Relaxed structures: Cmcm VB(001) on Fm-3m TaN(100)

4 cells of VB(001) on 5 of TaN(100), with [100] along [011]; the film is strained by +2.4% and −3.0% in the plane and +0.0% along its normal. The learned potential PET-MAD placed the film on the substrate, for up to three pairs of terminations. DFT then relaxed up to 6 Å on each side of the interface, with the rest of the substrate held and the rest of the film rigid, and the same atoms of each slab alone.

The interface (32 B, 30 N, 30 Ta and 32 V atoms), relaxed in r2SCAN+rVV10:
124
Lattice="3.1032 0 0 0 15.5158 0 0 0 38.4" pbc="T T F"
N 2.826 3.003 7.19
N 2.826 6.106 7.19
N 2.826 9.209 7.19
N 2.826 12.312 7.19
N 2.826 15.415 7.19
Ta 1.272 1.448 7.551
Ta 1.272 4.551 7.551
Ta 1.272 7.654 7.551
Ta 1.272 10.757 7.551
Ta 1.272 13.86 7.551
Ta 2.865 3.025 9.477
Ta 2.865 6.128 9.477
Ta 2.865 9.231 9.477
Ta 2.865 12.334 9.477
Ta 2.865 15.437 9.477
N 1.314 1.476 9.728
N 1.314 4.58 9.728
N 1.314 7.683 9.728
N 1.314 10.786 9.728
N 1.314 13.889 9.728
N 2.802 3.011 11.732
N 2.802 6.114 11.732
N 2.802 9.217 11.732
N 2.802 12.32 11.732
N 2.802 15.423 11.732
Ta 1.259 1.462 11.943
Ta 1.259 4.565 11.943
Ta 1.259 7.668 11.943
Ta 1.259 10.771 11.943
Ta 1.259 13.874 11.943
Ta 2.847 3.272 13.912
Ta 2.845 9.209 13.944
Ta 2.85 15.266 13.913
N 1.284 1.561 13.997
Ta 2.851 6.26 14.034
Ta 2.841 12.031 13.992
N 1.288 13.609 14.137
N 1.296 7.747 14.271
N 1.297 4.748 14.354
N 1.288 10.603 14.694
N 2.842 3.03 16.034
N 2.833 15.445 16.069
Ta 1.282 1.486 16.19
N 2.847 6.221 16.221
Ta 1.284 13.99 16.267
N 2.842 12.303 16.432
Ta 1.292 4.614 16.627
N 2.844 9.142 16.839
Ta 1.293 10.733 16.775
Ta 1.293 7.535 17.208
N 1.293 1.654 18.218
N 2.845 4.421 18.195
Ta 2.846 0.061 18.259
N 1.294 14.016 18.387
N 2.845 7.229 18.84
N 1.293 11.076 18.882
Ta 2.845 12.683 18.87
Ta 2.845 9.418 19.146
Ta 1.293 5.537 19.334
Ta 2.845 2.652 19.404
B 1.293 9.013 20.897
V 1.293 11.343 20.896
B 1.294 1.279 20.953
V 2.845 7.368 20.97
V 2.845 15.183 21.044
B 2.845 5.069 21.054
B 2.845 12.976 21.051
V 1.293 3.508 21.293
B 1.293 0.312 22.448
B 1.293 8.07 22.39
V 2.845 9.712 22.356
B 2.845 11.94 22.438
V 2.845 1.935 22.468
V 1.293 5.858 22.457
V 1.293 13.589 22.475
B 2.845 4.213 22.577
V 2.845 7.464 23.918
B 1.293 9.081 23.892
V 1.293 11.314 23.923
B 2.845 12.939 23.942
V 2.845 15.196 23.945
B 1.293 1.31 23.951
V 1.293 3.573 24.027
B 2.845 5.222 23.986
B 1.293 0.319 25.425
V 2.845 1.956 25.416
B 2.845 4.216 25.45
V 1.293 5.852 25.429
B 1.293 8.094 25.398
V 2.845 9.714 25.389
B 2.845 11.955 25.413
V 1.293 13.587 25.416
B 1.293 1.321 26.893
V 1.293 3.565 26.895
B 2.845 5.2 26.893
V 2.845 7.444 26.895
B 1.293 9.079 26.893
V 1.293 11.323 26.895
B 2.845 12.958 26.893
V 2.845 15.202 26.895
B 1.294 0.324 28.366
V 2.845 1.953 28.359
B 2.845 4.203 28.366
V 1.294 5.832 28.359
B 1.294 8.082 28.366
V 2.845 9.711 28.359
B 2.845 11.961 28.366
V 1.294 13.59 28.359
B 1.294 1.339 29.841
B 2.845 5.218 29.841
B 1.294 9.097 29.841
B 2.845 12.976 29.841
V 1.294 3.562 29.876
V 2.845 7.441 29.876
V 1.294 11.32 29.876
V 2.845 15.199 29.876
B 1.294 0.371 31.272
V 2.845 1.898 31.286
B 2.845 4.25 31.272
V 1.293 5.777 31.286
B 1.294 8.129 31.272
V 2.845 9.656 31.286
B 2.845 12.008 31.272
V 1.293 13.535 31.286

The strained slab of Cmcm VB(001) alone (32 B and 32 V atoms), relaxed in r2SCAN+rVV10:
64
Lattice="3.1032 0 0 0 15.5158 0 0 0 24" pbc="T T F"
B 1.298 1.276 6.884
V 1.298 3.609 6.897
B 2.85 5.155 6.884
V 2.85 7.488 6.897
B 1.298 9.034 6.884
V 1.298 11.367 6.897
B 2.85 12.913 6.884
V 2.85 15.246 6.897
B 1.298 0.303 8.322
V 2.85 1.954 8.267
B 2.85 4.182 8.322
V 1.298 5.832 8.267
B 1.298 8.061 8.322
V 2.85 9.711 8.267
B 2.85 11.94 8.322
V 1.298 13.591 8.267
B 1.298 1.319 9.79
V 1.298 3.574 9.791
B 2.85 5.198 9.79
V 2.85 7.452 9.791
B 1.298 9.077 9.79
V 1.298 11.331 9.791
B 2.85 12.956 9.79
V 2.85 15.21 9.791
B 1.298 0.323 11.266
V 2.85 1.952 11.256
B 2.85 4.202 11.266
V 1.298 5.831 11.256
B 1.298 8.081 11.266
V 2.85 9.71 11.256
B 2.85 11.96 11.266
V 1.298 13.589 11.256
B 1.298 1.316 12.736
V 1.298 3.559 12.738
B 2.85 5.195 12.736
V 2.85 7.439 12.738
B 1.298 9.073 12.736
V 1.298 11.317 12.738
B 2.85 12.953 12.736
V 2.85 15.196 12.738
B 1.298 0.318 14.209
V 2.85 1.947 14.202
B 2.85 4.197 14.209
V 1.298 5.826 14.202
B 1.298 8.076 14.209
V 2.85 9.705 14.202
B 2.85 11.955 14.209
V 1.298 13.584 14.202
B 1.298 1.333 15.684
V 1.298 3.556 15.719
B 2.85 5.212 15.684
V 2.85 7.435 15.719
B 1.298 9.091 15.684
V 1.298 11.314 15.719
B 2.85 12.97 15.684
V 2.85 15.193 15.719
B 1.298 0.365 17.115
V 2.849 1.893 17.129
B 2.85 4.244 17.115
V 1.298 5.771 17.129
B 1.298 8.123 17.115
V 2.849 9.65 17.129
B 2.85 12.002 17.115
V 1.298 13.529 17.129
